Relaxed structures: I4/mmm TiH2(112) on Pm-3m ZrIr3(110)

3 cells of TiH2(112) on 2 of ZrIr3(110), with [1-31] along [1-10]; the film is strained by +4.8% and +0.8% in the plane and −4.2% along its normal. The learned potential PET-MAD placed the film on the substrate, for up to three pairs of terminations. DFT then relaxed up to 6 Å on each side of the interface, with the rest of the substrate held and the rest of the film rigid, and the same atoms of each slab alone.

The strained slab of I4/mmm TiH2(112) alone (42 H and 21 Ti atoms), relaxed in r2SCAN+rVV10:
63
Lattice="0 5.5759 0 -7.8855 0 0 0 0 22.4" pbc="T T F"
H -5.286 0.883 6.627
H -1.266 0.994 6.628
H -0.029 2.741 6.627
H -3.895 2.852 6.628
H -2.658 4.6 6.627
H -6.523 4.711 6.628
Ti -7.218 0.938 7.001
Ti -1.961 2.796 7.001
Ti -4.59 4.655 7.001
Ti -1.966 0.012 8.131
Ti -4.595 1.87 8.131
Ti -7.223 3.729 8.131
H -3.873 0.105 8.283
H -2.688 1.778 8.283
H -6.502 1.964 8.283
H -5.316 3.636 8.283
H -1.245 3.822 8.283
H -0.059 5.495 8.283
Ti -7.231 0.947 9.714
H -5.268 0.937 9.71
H -1.31 0.957 9.709
H -3.938 2.816 9.709
Ti -1.974 2.805 9.714
H -0.011 2.795 9.71
H -6.567 4.674 9.709
Ti -4.603 4.664 9.714
H -2.639 4.654 9.71
Ti -1.983 0.023 11.204
H -3.923 0.069 11.204
H -2.672 1.837 11.205
H -6.551 1.928 11.204
Ti -4.612 1.882 11.204
Ti -7.24 3.741 11.204
H -5.3 3.696 11.205
H -1.294 3.786 11.204
H -0.043 5.554 11.205
Ti -7.283 0.983 12.667
H -5.324 0.954 12.691
H -1.347 1.005 12.69
Ti -2.026 2.842 12.667
H -0.067 2.813 12.691
H -3.975 2.863 12.69
H -6.604 4.722 12.69
Ti -4.654 4.7 12.667
H -2.695 4.671 12.691
H -3.935 0.158 14.085
H -2.759 1.82 14.086
H -6.564 2.016 14.085
H -5.388 3.678 14.086
H -1.307 3.875 14.085
H -0.131 5.537 14.086
Ti -2.035 0.061 14.249
Ti -4.663 1.919 14.249
Ti -7.292 3.778 14.249
Ti -7.287 0.988 15.344
Ti -2.03 2.846 15.344
Ti -4.659 4.705 15.344
H -5.369 0.916 15.757
H -1.324 1.06 15.755
H -0.112 2.775 15.757
H -3.953 2.918 15.755
H -2.741 4.633 15.757
H -6.581 4.777 15.755

The interface (42 H, 30 Ir, 21 Ti and 10 Zr atoms), relaxed in r2SCAN+rVV10:
103
Lattice="0 5.5759 0 -7.8855 0 0 0 0 38.4" pbc="T T F"
Ir -5.913 1.425 7.604
Ir -1.971 1.425 7.604
Ir -5.91 4.158 7.602
Ir -1.968 4.158 7.602
Zr -7.884 0.005 8.824
Zr -3.941 0.005 8.824
Ir -7.882 2.791 8.82
Ir -3.939 2.791 8.82
Ir -5.913 1.381 10.247
Ir -1.97 1.381 10.247
Ir -5.915 4.195 10.247
Ir -1.972 4.195 10.247
Ir -7.884 0.001 11.64
Ir -3.941 0.001 11.64
Zr -3.944 2.791 11.631
Zr -0.001 2.791 11.631
Ir -5.914 1.394 13.024
Ir -1.971 1.394 13.024
Ir -5.914 4.182 13.024
Ir -1.971 4.182 13.024
Zr -3.943 0 14.418
Zr 0 0 14.418
Ir -3.943 2.788 14.418
Ir 0 2.788 14.418
Ir -5.925 1.392 15.796
Ir -1.962 1.39 15.821
Ir -5.923 4.192 15.811
Ir -1.96 4.178 15.804
Zr -3.992 2.788 17.113
Ir -7.861 0.005 17.25
Zr -7.825 2.794 17.226
Ir -3.964 5.564 17.245
Ir -1.956 4.178 18.53
Ir -5.898 1.254 18.622
Ir -1.961 1.439 18.56
Ir -5.945 4.176 18.808
Ir -3.903 2.791 19.802
Zr -3.656 0.011 20.029
Zr -0.184 5.548 19.99
Ir -0.311 2.836 20.291
Ti -6.047 1.913 20.955
H -2.189 0.633 21.534
H -6.828 0.197 21.556
Ti -2.404 2.623 21.613
H -4.886 0.67 21.735
H -0.372 1.969 21.713
H -3.309 4.417 21.831
H -4.626 2.736 21.879
Ti -5.516 4.505 21.916
H -3.032 1.624 23.242
H -6.86 1.675 23.2
Ti -7.699 3.436 23.211
H -1.759 3.524 23.216
Ti -2.419 5.323 23.244
H -0.502 5.289 23.169
H -4.43 5.359 23.342
Ti -4.924 1.655 23.423
H -5.776 3.446 23.413
Ti -7.669 0.663 24.692
H -0.44 2.504 24.745
H -7.035 4.423 24.75
H -5.745 0.671 24.817
H -1.724 0.718 24.753
Ti -2.376 2.549 24.783
Ti -5.077 4.441 24.831
H -3.095 4.38 24.773
H -4.315 2.663 24.857
Ti -5.052 1.637 26.285
H -3.112 1.592 26.285
H -6.992 1.682 26.284
Ti -7.681 3.495 26.285
H -5.74 3.45 26.285
H -1.735 3.541 26.284
H -0.483 5.309 26.285
H -4.363 5.399 26.284
Ti -2.424 5.354 26.285
Ti -7.723 0.737 27.747
Ti -2.466 2.596 27.747
Ti -5.094 4.455 27.747
H -5.764 0.709 27.772
H -1.787 0.759 27.77
H -4.415 2.618 27.77
H -0.507 2.567 27.772
H -3.135 4.426 27.772
H -7.044 4.476 27.77
H -3.199 1.574 29.166
H -7.004 1.771 29.165
H -5.828 3.433 29.166
H -1.747 3.63 29.165
H -0.571 5.292 29.166
H -4.375 5.488 29.165
Ti -5.103 1.674 29.329
Ti -7.732 3.532 29.329
Ti -2.475 5.391 29.329
Ti -7.728 0.742 30.424
Ti -2.471 2.601 30.424
Ti -5.099 4.459 30.424
H -5.809 0.671 30.837
H -1.764 0.814 30.835
H -0.552 2.529 30.837
H -4.393 2.673 30.835
H -3.181 4.388 30.837
H -7.021 4.532 30.835
